Relaxed structures from a DFT study of interstitial Cu at the extrinsic stacking fault on (0001) in GaN (P63mc)

They can include metastable forms and reference structures, such as a clean host or a free molecule. Learned potentials proposed many of the starting structures, and made any amorphous part.

A guest at one site (CuGa132N132, charge +1), relaxed in r2SCAN:
265
Lattice="9.551 -5.5143 0 0 11.0286 0 0 0 28.5262" pbc="T T T"
N 4.776 -2.757 1.947
N 7.96 -2.757 1.947
N 0 0 1.947
N 3.184 0 1.947
N 6.368 0 1.947
N 1.592 2.757 1.947
N 4.776 2.757 1.947
N 7.959 2.757 1.947
N 0.001 5.514 1.947
N 3.184 5.515 1.947
N 6.368 5.514 1.947
N 1.592 8.272 1.947
Ga 6.368 -3.676 2.579
Ga 1.592 -0.919 2.581
Ga 4.776 -0.919 2.581
Ga 7.96 -0.919 2.581
Ga 0.001 1.838 2.581
Ga 3.184 1.838 2.581
Ga 6.368 1.838 2.581
Ga 1.593 4.595 2.581
Ga 4.776 4.595 2.581
Ga 7.959 4.595 2.581
Ga 0 7.353 2.579
Ga 3.184 7.353 2.581
N 6.368 -3.676 4.532
N 1.592 -0.918 4.534
N 4.776 -0.918 4.535
N 7.961 -0.919 4.535
N 0.001 1.838 4.535
N 3.184 1.838 4.535
N 6.368 1.838 4.535
N 1.593 4.596 4.535
N 4.775 4.596 4.535
N 7.959 4.595 4.535
N 0 7.353 4.532
N 3.184 7.354 4.535
Ga 4.777 -2.757 5.163
Ga 7.959 -2.758 5.163
Ga -0.001 0 5.165
Ga 3.184 0 5.164
Ga 6.369 0 5.165
Ga 1.592 2.757 5.164
Ga 4.776 2.757 5.164
Ga 7.96 2.756 5.163
Ga 0.001 5.516 5.163
Ga 3.184 5.516 5.165
Ga 6.367 5.516 5.163
Ga 1.591 8.272 5.163
N 4.779 -2.756 7.119
N 7.959 -2.76 7.119
N 3.184 -0.001 7.122
N 6.372 -0.002 7.123
N 1.592 2.758 7.122
N 4.777 2.758 7.122
N 7.96 2.754 7.119
N 0.003 5.517 7.119
N 3.184 5.519 7.123
N 6.365 5.517 7.119
N 9.547 5.512 7.123
N 1.589 8.273 7.119
Ga 1.591 -0.919 7.746
Ga 4.778 -0.919 7.746
Ga 7.968 -0.924 7.743
Ga -0.001 1.837 7.746
Ga 3.184 1.838 7.746
Ga 6.369 1.837 7.746
Ga 1.593 4.597 7.746
Ga 4.776 4.597 7.746
Ga 7.951 4.591 7.743
Ga 3.184 7.363 7.743
Ga 6.368 -3.676 7.754
Ga 0 7.353 7.754
N 6.368 -3.676 9.715
N 1.586 -0.915 9.707
N 4.783 -0.915 9.707
N 7.982 -0.931 9.7
N 0 1.831 9.707
N 3.184 1.838 9.705
N 6.368 1.831 9.707
N 1.599 4.599 9.707
N 4.77 4.599 9.707
N 7.938 4.583 9.7
N 0 7.353 9.715
N 3.184 7.378 9.7
Ga 7.964 -2.764 10.343
Ga 4.78 -2.749 10.343
Ga 3.184 0 10.323
Ga 6.394 -0.015 10.297
Ga 7.955 2.75 10.343
Ga 1.592 2.758 10.323
Ga 4.776 2.758 10.323
Ga 0.009 5.514 10.343
Ga 3.184 5.545 10.297
Ga 6.359 5.514 10.343
Ga 9.525 5.499 10.297
Ga 1.588 8.28 10.343
N 7.974 -2.775 12.306
N 4.785 -2.736 12.306
N 6.466 -0.056 12.265
N 3.184 -0.01 12.291
N 7.946 2.739 12.306
N 1.583 2.763 12.291
N 4.785 2.763 12.291
N 0.023 5.512 12.306
N 6.345 5.512 12.306
N 9.454 5.458 12.265
N 3.184 5.628 12.264
N 1.583 8.293 12.306
Ga 1.421 0.82 12.864
Ga 4.948 0.82 12.863
Ga 3.184 3.876 12.863
Ga 6.393 -1.873 12.959
Ga 9.548 -1.836 12.959
Ga 8.003 0.915 12.959
Ga 9.526 3.642 12.959
Ga 6.371 3.678 12.959
Ga 7.917 6.429 12.959
Ga 1.574 6.473 12.959
Ga 4.794 6.473 12.959
Ga 3.184 9.187 12.959
Cu 3.185 1.84 13.652
N 6.371 -1.84 14.908
N 9.549 -1.837 14.91
N 1.581 0.913 14.924
N 4.787 0.913 14.923
N 7.963 0.918 14.908
N 3.184 3.689 14.923
N 6.37 3.678 14.91
N 9.548 3.674 14.908
N 1.592 6.437 14.908
N 4.776 6.437 14.908
N 7.956 6.432 14.908
N 3.184 9.188 14.91
Ga 6.368 -3.676 15.567
Ga 9.539 -3.669 15.566
Ga 4.776 -0.933 15.566
Ga 7.958 -0.918 15.564
Ga 6.38 1.845 15.566
Ga 1.581 4.602 15.566
Ga 4.787 4.602 15.566
Ga 7.961 4.596 15.564
Ga 0 7.353 15.567
Ga 3.184 7.351 15.564
Ga 1.592 10.096 15.566
Ga 3.184 1.838 15.811
N 6.368 -3.676 17.511
N 1.594 -0.921 17.516
N 4.774 -0.921 17.516
N 7.957 -0.917 17.511
N 0 1.841 17.516
N 6.368 1.841 17.516
N 1.589 4.594 17.516
N 4.779 4.594 17.516
N 7.962 4.597 17.511
N 3.184 7.35 17.511
N 0 7.352 17.511
N 3.184 1.838 17.656
Ga 7.955 -2.755 18.167
Ga 0.001 0 18.168
Ga 3.184 -0.04 18.212
Ga 6.367 0 18.168
Ga 9.547 0.003 18.167
Ga 1.558 2.777 18.212
Ga 4.81 2.777 18.212
Ga 7.964 2.76 18.167
Ga 3.184 5.514 18.168
Ga 6.372 5.517 18.167
Ga 1.592 8.266 18.167
Ga 4.776 8.266 18.167
N 4.776 -2.758 20.11
N 7.958 -2.757 20.11
N 0.001 0.001 20.112
N 3.184 -0.009 20.139
N 6.367 0.001 20.112
N 1.585 2.762 20.139
N 4.783 2.762 20.139
N 7.961 2.758 20.11
N -0.001 5.515 20.11
N 3.184 5.513 20.112
N 6.369 5.515 20.11
N 1.592 8.27 20.11
Ga 6.368 -3.676 20.76
Ga 9.544 -3.679 20.77
Ga 4.782 -0.924 20.77
Ga 7.96 -0.919 20.76
Ga 3.184 1.838 20.768
Ga 6.375 1.836 20.77
Ga 1.591 4.603 20.77
Ga 4.777 4.603 20.77
Ga 7.959 4.595 20.76
Ga 0 7.352 20.76
Ga 3.184 7.353 20.76
Ga 1.586 10.104 20.77
N 6.368 -3.676 22.704
N 9.549 -3.677 22.711
N 4.778 -0.92 22.711
N 7.96 -0.919 22.704
N 3.184 1.838 22.71
N 6.37 1.837 22.711
N 1.592 4.598 22.711
N 4.776 4.598 22.711
N 7.959 4.595 22.704
N 0 7.353 22.704
N 3.184 7.353 22.704
N 1.59 10.108 22.711
Ga 7.958 -2.756 23.352
Ga 3.184 -0.001 23.351
Ga 6.37 -0.001 23.354
Ga 9.55 0.001 23.352
Ga 1.591 2.758 23.351
Ga 4.777 2.758 23.351
Ga 7.961 2.758 23.352
Ga 3.184 5.517 23.354
Ga 6.369 5.515 23.352
Ga 9.55 5.513 23.354
Ga 1.592 8.27 23.352
Ga 4.776 8.27 23.352
N 4.776 -2.758 25.297
N 7.959 -2.757 25.297
N 0 0 25.298
N 3.184 0 25.297
N 6.368 0 25.298
N 1.592 2.757 25.297
N 4.776 2.757 25.297
N 7.96 2.758 25.297
N 0 5.515 25.297
N 3.184 5.515 25.298
N 6.368 5.515 25.297
N 1.592 8.271 25.297
Ga 6.368 -3.676 25.938
Ga 1.592 -0.919 25.937
Ga 4.776 -0.919 25.937
Ga 7.96 -0.919 25.939
Ga 0 1.838 25.937
Ga 3.184 1.838 25.937
Ga 6.368 1.838 25.937
Ga 1.592 4.596 25.937
Ga 4.776 4.596 25.937
Ga 7.96 4.595 25.939
Ga 0 7.353 25.938
Ga 3.184 7.353 25.939
N 6.368 -3.676 27.886
N 1.592 -0.919 27.885
N 4.776 -0.919 27.885
N 7.96 -0.919 27.886
N 0 1.838 27.885
N 3.184 1.838 27.885
N 6.368 1.838 27.885
N 1.592 4.595 27.885
N 4.776 4.595 27.885
N 7.96 4.595 27.886
N 0 7.353 27.886
N 3.184 7.353 27.886
Ga 4.776 -2.757 28.523
Ga 7.96 -2.757 28.523
Ga 0 0 28.522
Ga 3.184 0 28.522
Ga 6.368 0 28.522
Ga 1.592 2.757 28.522
Ga 4.776 2.757 28.522
Ga 7.959 2.757 28.523
Ga 0.001 5.514 28.523
Ga 3.184 5.514 28.522
Ga 6.368 5.514 28.523
Ga 1.592 8.272 28.523

A guest at one site (CuGa132N132, charge +1), relaxed in r2SCAN:
265
Lattice="9.551 -5.5143 0 0 11.0286 0 0 0 28.5262" pbc="T T T"
Cu 1.592 0.917 1.351
N 7.926 -2.741 1.937
N 6.372 0.001 1.937
N 9.546 -0.001 1.937
N 7.961 2.749 1.937
N 4.809 2.774 1.937
N 3.189 5.514 1.937
N 6.363 5.516 1.937
N 1.592 8.231 1.936
N 4.774 8.263 1.937
N 3.234 -0.031 1.953
N 1.592 2.813 1.953
N 9.501 5.483 1.953
Ga 4.813 -0.943 2.6
Ga 7.956 -0.906 2.593
Ga 6.383 1.831 2.593
Ga 9.54 1.825 2.593
Ga 1.592 4.636 2.6
Ga 4.779 4.608 2.593
Ga 7.922 4.571 2.6
Ga 3.195 7.339 2.593
Ga 6.352 7.345 2.593
Ga 9.446 -3.618 2.673
Ga 3.289 1.896 2.672
Ga 1.592 9.986 2.672
N 4.78 -0.924 4.542
N 7.959 -0.921 4.54
N 6.369 1.836 4.54
N 1.592 4.598 4.542
N 4.776 4.594 4.54
N 7.955 4.59 4.542
N 0 7.349 4.54
N 3.184 7.349 4.54
N 6.367 7.35 4.54
N 9.542 -3.673 4.576
N 3.194 1.841 4.576
N 1.592 10.096 4.576
Ga 7.94 -2.749 5.215
Ga 3.194 -0.009 5.203
Ga 6.369 0 5.197
Ga 9.548 -0.002 5.197
Ga 1.592 2.767 5.203
Ga 4.795 2.766 5.215
Ga 7.961 2.752 5.197
Ga 3.187 5.512 5.197
Ga 6.366 5.514 5.197
Ga 9.541 5.506 5.203
Ga 1.592 8.247 5.215
Ga 4.774 8.266 5.197
N 7.955 -2.757 7.148
N 3.185 -0.003 7.14
N 6.367 -0.002 7.138
N 1.592 2.756 7.14
N 4.78 2.757 7.148
N 7.96 2.754 7.138
N -0.001 5.511 7.138
N 3.185 5.511 7.138
N 6.368 5.513 7.138
N 1.592 8.264 7.148
N 4.775 8.268 7.138
N -0.001 11.025 7.14
Ga 4.777 -0.923 7.79
Ga 7.959 -0.919 7.793
Ga -0.001 1.836 7.79
Ga 3.185 1.836 7.79
Ga 6.371 1.835 7.793
Ga 9.549 1.833 7.793
Ga 1.592 4.595 7.79
Ga 4.777 4.596 7.793
Ga 7.958 4.592 7.79
Ga 3.186 7.347 7.793
Ga 6.365 7.349 7.793
Ga 1.592 10.106 7.79
N 4.776 -0.922 9.732
N 7.959 -0.921 9.734
N 0 1.835 9.731
N 3.184 1.835 9.731
N 6.368 1.835 9.734
N 1.592 4.593 9.732
N 4.776 4.593 9.734
N 7.959 4.592 9.732
N 0 7.349 9.734
N 3.185 7.349 9.734
N 6.367 7.349 9.734
N 1.592 10.107 9.731
Ga 7.959 -2.76 10.377
Ga 3.184 -0.003 10.376
Ga 6.367 -0.003 10.378
Ga 1.592 2.755 10.376
Ga 4.776 2.754 10.377
Ga 7.959 2.755 10.378
Ga 0 5.511 10.378
Ga 3.184 5.511 10.378
Ga 6.368 5.511 10.378
Ga 1.592 8.269 10.377
Ga 4.776 8.269 10.378
Ga 0 11.026 10.376
N 7.959 -2.76 12.323
N 3.184 -0.003 12.322
N 6.367 -0.003 12.324
N 1.592 2.754 12.322
N 4.776 2.754 12.323
N 7.959 2.755 12.324
N 0 5.511 12.324
N 3.184 5.511 12.324
N 6.368 5.511 12.324
N 1.592 8.269 12.323
N 4.776 8.269 12.324
N 0 11.026 12.322
Ga 6.368 -1.841 12.967
Ga 1.592 0.916 12.966
Ga 4.775 0.916 12.967
Ga 7.959 0.916 12.967
Ga 0 3.673 12.967
Ga 3.184 3.673 12.967
Ga 6.367 3.673 12.967
Ga 1.592 6.431 12.967
Ga 4.776 6.431 12.967
Ga 7.96 6.431 12.967
Ga 0 9.188 12.967
Ga 3.184 9.188 12.967
N 6.367 -1.841 14.916
N 1.592 0.916 14.915
N 4.775 0.916 14.916
N 7.959 0.916 14.916
N 0 3.673 14.916
N 3.184 3.673 14.916
N 6.367 3.673 14.916
N 1.592 6.431 14.916
N 4.776 6.431 14.916
N 7.96 6.431 14.916
N 0 9.188 14.916
N 3.184 9.188 14.916
Ga 4.775 -0.922 15.556
Ga 7.959 -0.922 15.556
Ga 0 1.835 15.556
Ga 3.184 1.835 15.556
Ga 6.367 1.835 15.556
Ga 1.592 4.592 15.556
Ga 4.776 4.592 15.556
Ga 7.959 4.593 15.556
Ga 0 7.35 15.556
Ga 3.184 7.35 15.556
Ga 6.368 7.35 15.556
Ga 1.592 10.107 15.556
N 4.775 -0.922 17.507
N 7.959 -0.922 17.507
N 0 1.835 17.508
N 3.183 1.835 17.508
N 6.367 1.835 17.507
N 1.592 4.592 17.507
N 4.776 4.592 17.507
N 7.96 4.593 17.507
N 0 7.35 17.507
N 3.184 7.35 17.507
N 6.368 7.35 17.507
N 1.592 10.107 17.508
Ga 7.96 -2.76 18.145
Ga 3.184 -0.003 18.146
Ga 6.367 -0.003 18.145
Ga 1.592 2.754 18.146
Ga 4.775 2.754 18.145
Ga 7.959 2.754 18.145
Ga 0 5.511 18.145
Ga 3.184 5.511 18.145
Ga 6.368 5.511 18.145
Ga 1.592 8.269 18.145
Ga 4.776 8.269 18.145
Ga 0 11.026 18.146
N 7.96 -2.76 20.098
N 3.184 -0.003 20.1
N 6.367 -0.003 20.097
N 1.592 2.754 20.1
N 4.775 2.754 20.098
N 7.959 2.755 20.097
N 0 5.512 20.097
N 3.183 5.512 20.097
N 6.368 5.511 20.097
N 1.592 8.269 20.098
N 4.776 8.269 20.097
N 0 11.026 20.1
Ga 4.776 -0.922 20.73
Ga 7.959 -0.922 20.728
Ga 0 1.835 20.731
Ga 3.184 1.835 20.731
Ga 6.367 1.835 20.728
Ga 1.592 4.593 20.73
Ga 4.775 4.592 20.728
Ga 7.959 4.592 20.73
Ga 0 7.35 20.728
Ga 3.184 7.35 20.728
Ga 6.368 7.349 20.728
Ga 1.592 10.107 20.731
N 4.777 -0.923 22.687
N 7.96 -0.922 22.683
N 0 1.836 22.689
N 3.184 1.836 22.689
N 6.367 1.835 22.683
N 1.592 4.594 22.687
N 4.775 4.592 22.683
N 7.958 4.592 22.687
N 6.368 7.349 22.683
N 0 7.35 22.683
N 3.184 7.35 22.683
N 1.592 10.106 22.689
Ga 7.957 -2.758 23.314
Ga 3.185 -0.004 23.314
Ga 6.37 -0.002 23.313
Ga 9.549 -0.001 23.313
Ga 1.592 2.756 23.314
Ga 4.778 2.756 23.314
Ga 7.959 2.752 23.313
Ga 3.186 5.513 23.313
Ga 6.365 5.513 23.313
Ga 9.549 5.511 23.314
Ga 1.592 8.266 23.314
Ga 4.776 8.266 23.313
N 7.955 -2.757 25.272
N 3.189 -0.005 25.277
N 6.373 -0.001 25.27
N 9.547 0.002 25.27
N 7.957 2.749 25.27
N 1.592 2.76 25.277
N 4.78 2.757 25.272
N 3.188 5.516 25.27
N 6.361 5.513 25.27
N 9.546 5.509 25.277
N 1.592 8.264 25.272
N 4.778 8.263 25.27
Ga 9.546 -3.676 25.888
Ga 4.79 -0.93 25.884
Ga 7.962 -0.921 25.907
Ga 3.189 1.839 25.888
Ga 6.367 1.833 25.907
Ga 9.549 1.837 25.907
Ga 1.592 4.61 25.884
Ga 4.773 4.594 25.907
Ga 7.944 4.584 25.884
Ga 6.368 7.347 25.907
Ga 3.186 7.351 25.907
Ga 1.592 10.101 25.888
N 4.815 -0.944 27.846
N 1.592 4.638 27.846
N 7.92 4.57 27.846
N 9.542 -3.674 27.854
N 7.967 -0.922 27.868
N 3.193 1.841 27.854
N 6.364 1.829 27.868
N 9.548 1.842 27.868
N 4.768 4.592 27.868
N 6.371 7.344 27.868
N 3.187 7.356 27.868
N 1.592 10.097 27.854
Ga 3.25 -0.041 28.427
Ga 1.592 2.832 28.427
Ga 9.484 5.473 28.427
Ga 7.953 -2.756 28.504
Ga 6.383 -0.003 28.508
Ga 9.544 0.011 28.508
Ga 7.952 2.742 28.508
Ga 4.782 2.758 28.504
Ga 3.191 5.525 28.508
Ga 6.352 5.511 28.508
Ga 1.592 8.262 28.504
Ga 4.783 8.256 28.508

A guest at one site (CuGa132N132, charge +1), relaxed in r2SCAN:
265
Lattice="9.551 -5.5143 0 0 11.0286 0 0 0 28.5262" pbc="T T T"
N 4.781 -2.76 1.94
N 7.965 -2.76 1.943
N 0.006 -0.003 1.943
N 3.189 -0.003 1.941
N 6.373 -0.003 1.94
N 1.597 2.754 1.943
N 4.781 2.754 1.94
N 7.965 2.754 1.94
N 0.006 5.511 1.941
N 3.189 5.511 1.94
N 6.373 5.511 1.941
N 1.598 8.268 1.94
Ga 6.372 -3.679 2.572
Ga 1.598 -0.923 2.572
Ga 4.782 -0.922 2.57
Ga 7.965 -0.921 2.572
Ga 0.006 1.835 2.574
Ga 3.19 1.835 2.572
Ga 6.373 1.835 2.571
Ga 1.598 4.593 2.572
Ga 4.781 4.592 2.57
Ga 7.964 4.591 2.572
Ga 0.006 7.35 2.57
Ga 3.189 7.349 2.571
N 1.599 -0.924 4.528
N 4.782 -0.922 4.526
N 7.964 -0.92 4.528
N 0.006 1.835 4.534
N 3.192 1.835 4.528
N 6.373 1.835 4.526
N 1.599 4.594 4.528
N 4.781 4.592 4.526
N 7.964 4.59 4.528
N 0.006 7.35 4.526
N 3.189 7.349 4.526
N 6.371 7.349 4.528
Ga 4.778 -2.759 5.157
Ga 7.96 -2.758 5.152
Ga 3.192 -0.004 5.154
Ga 6.37 -0.001 5.157
Ga 1.602 2.757 5.152
Ga 4.784 2.756 5.157
Ga 7.965 2.751 5.157
Ga 0.006 5.514 5.154
Ga 3.192 5.513 5.157
Ga 6.371 5.51 5.154
Ga 1.598 8.265 5.157
Ga 0.006 11.02 5.152
N 4.777 -2.758 7.115
N 7.957 -2.756 7.115
N 3.193 -0.005 7.113
N 6.369 0 7.115
N 7.965 2.749 7.115
N 1.606 2.759 7.115
N 4.786 2.756 7.115
N 0.006 5.516 7.113
N 3.194 5.514 7.115
N 6.369 5.509 7.113
N 1.598 8.263 7.115
N 0.006 11.016 7.115
Ga 7.963 -0.91 7.733
Ga 0.006 1.835 7.698
Ga 3.201 1.83 7.733
Ga 1.599 4.605 7.733
Ga 7.955 4.585 7.733
Ga 6.362 7.345 7.733
Ga 1.607 10.099 7.733
Ga 4.783 -0.923 7.752
Ga 6.373 1.835 7.75
Ga 4.779 4.591 7.752
Ga 3.189 7.349 7.75
Ga 0.006 7.352 7.752
N 0.006 1.835 9.646
N 4.782 -0.922 9.713
N 7.958 -0.891 9.697
N 3.22 1.826 9.697
N 6.373 1.835 9.71
N 1.605 4.623 9.697
N 4.781 4.592 9.713
N 7.942 4.571 9.697
N 3.189 7.349 9.71
N 6.343 7.34 9.697
N 0.006 7.35 9.713
N 1.621 10.085 9.697
Ga 7.873 -2.707 10.269
Ga 1.69 2.807 10.269
Ga 0.006 10.919 10.269
Ga 3.194 -0.006 10.35
Ga 6.36 0.009 10.354
Ga 7.96 2.737 10.354
Ga 4.799 2.759 10.354
Ga 0.006 5.516 10.35
Ga 3.202 5.524 10.354
Ga 6.369 5.509 10.35
Ga 1.602 8.251 10.354
Ga 4.764 8.273 10.354
Cu 0.006 1.835 11.659
N 7.912 -2.73 12.336
N 3.217 -0.019 12.308
N 6.373 0.003 12.31
N 1.65 2.784 12.336
N 4.786 2.752 12.31
N 7.96 2.751 12.31
N 0.006 5.544 12.308
N 3.19 5.517 12.31
N 6.345 5.495 12.308
N 1.602 8.265 12.31
N 4.776 8.266 12.31
N 0.006 10.965 12.336
Ga 6.334 -1.819 12.979
Ga 1.691 0.862 13.042
Ga 4.794 0.922 12.966
Ga 7.953 0.924 12.966
Ga 3.228 3.696 12.979
Ga 6.372 3.659 12.966
Ga 0.006 3.781 13.042
Ga 1.609 6.438 12.966
Ga 4.769 6.436 12.966
Ga 7.872 6.377 13.042
Ga 0.006 9.142 12.979
Ga 3.19 9.173 12.966
N 6.366 -1.837 14.923
N 4.78 0.918 14.914
N 7.963 0.914 14.914
N 3.197 3.677 14.923
N 6.376 3.673 14.914
N 1.599 6.428 14.914
N 4.782 6.433 14.914
N 0.006 9.179 14.923
N 3.187 9.187 14.914
N 1.605 0.911 14.95
N 0.006 3.682 14.95
N 7.957 6.426 14.95
Ga 6.36 -3.671 15.584
Ga 4.773 -0.917 15.573
Ga 7.951 -0.915 15.584
Ga 0.006 1.835 15.577
Ga 3.203 1.844 15.584
Ga 6.373 1.835 15.569
Ga 1.612 4.599 15.584
Ga 4.79 4.597 15.573
Ga 7.966 4.576 15.584
Ga 0.006 7.34 15.573
Ga 3.189 7.349 15.569
Ga 1.597 10.09 15.584
N 6.371 -3.677 17.522
N 4.778 -0.92 17.515
N 7.962 -0.921 17.522
N 0.006 1.835 17.517
N 3.192 1.837 17.522
N 6.373 1.835 17.513
N 1.601 4.593 17.522
N 4.784 4.594 17.515
N 7.966 4.589 17.522
N 0.006 7.345 17.515
N 3.189 7.349 17.513
N 1.597 10.103 17.522
Ga 4.778 -2.758 18.169
Ga 7.964 -2.76 18.17
Ga 0.006 -0.004 18.17
Ga 3.188 -0.003 18.17
Ga 6.369 -0.002 18.169
Ga 7.965 2.75 18.169
Ga 1.598 2.754 18.17
Ga 4.785 2.756 18.169
Ga 0.006 5.51 18.17
Ga 3.193 5.513 18.169
Ga 6.374 5.512 18.17
Ga 1.597 8.264 18.169
N 4.78 -2.76 20.111
N 7.965 -2.76 20.111
N 0.006 -0.003 20.111
N 3.189 -0.003 20.111
N 6.372 -0.003 20.111
N 1.597 2.754 20.111
N 4.782 2.755 20.111
N 7.965 2.753 20.111
N 0.006 5.51 20.111
N 3.191 5.512 20.111
N 6.374 5.511 20.111
N 1.597 8.267 20.111
Ga 6.373 -3.679 20.756
Ga 1.597 -0.923 20.756
Ga 4.78 -0.922 20.757
Ga 7.964 -0.922 20.756
Ga 0.006 1.835 20.757
Ga 3.19 1.835 20.756
Ga 6.373 1.835 20.757
Ga 1.598 4.592 20.756
Ga 4.782 4.593 20.757
Ga 7.965 4.591 20.756
Ga 0.006 7.348 20.757
Ga 3.189 7.349 20.757
N 6.373 -3.679 22.701
N 1.597 -0.922 22.701
N 4.781 -0.922 22.701
N 7.965 -0.922 22.701
N 0.006 1.835 22.701
N 3.189 1.835 22.701
N 6.373 1.835 22.701
N 1.598 4.592 22.701
N 4.781 4.592 22.701
N 7.965 4.592 22.701
N 0.006 7.349 22.701
N 3.189 7.349 22.701
Ga 4.781 -2.76 23.343
Ga 7.965 -2.76 23.343
Ga 0.006 -0.003 23.343
Ga 3.189 -0.003 23.343
Ga 6.373 -0.003 23.343
Ga 1.598 2.754 23.343
Ga 4.781 2.754 23.343
Ga 7.965 2.754 23.343
Ga 0.006 5.511 23.343
Ga 3.189 5.511 23.343
Ga 6.373 5.511 23.343
Ga 1.597 8.268 23.343
N 4.781 -2.76 25.29
N 7.965 -2.76 25.29
N 0.006 -0.003 25.29
N 3.189 -0.003 25.29
N 6.373 -0.003 25.29
N 1.597 2.754 25.29
N 4.781 2.754 25.29
N 7.965 2.754 25.29
N 0.006 5.511 25.29
N 3.189 5.511 25.29
N 6.373 5.511 25.29
N 1.597 8.268 25.29
Ga 6.373 -3.679 25.929
Ga 1.597 -0.922 25.929
Ga 4.781 -0.922 25.928
Ga 7.965 -0.922 25.929
Ga 0.006 1.835 25.929
Ga 3.189 1.835 25.929
Ga 6.373 1.835 25.928
Ga 1.598 4.592 25.929
Ga 4.781 4.592 25.928
Ga 7.965 4.592 25.929
Ga 0.006 7.349 25.928
Ga 3.189 7.349 25.928
N 6.373 -3.679 27.879
N 1.597 -0.922 27.879
N 4.781 -0.922 27.879
N 7.965 -0.923 27.879
N 0.006 1.835 27.88
N 3.189 1.835 27.879
N 6.373 1.835 27.878
N 1.597 4.592 27.879
N 4.781 4.592 27.879
N 7.965 4.592 27.879
N 0.006 7.349 27.879
N 3.189 7.349 27.878
Ga 4.781 -2.76 28.513
Ga 7.965 -2.76 28.515
Ga 0.006 -0.003 28.515
Ga 3.189 -0.003 28.513
Ga 6.373 -0.003 28.513
Ga 1.597 2.754 28.515
Ga 4.781 2.754 28.513
Ga 7.965 2.754 28.513
Ga 0.006 5.511 28.513
Ga 3.189 5.511 28.513
Ga 6.373 5.511 28.513
Ga 1.598 8.268 28.513
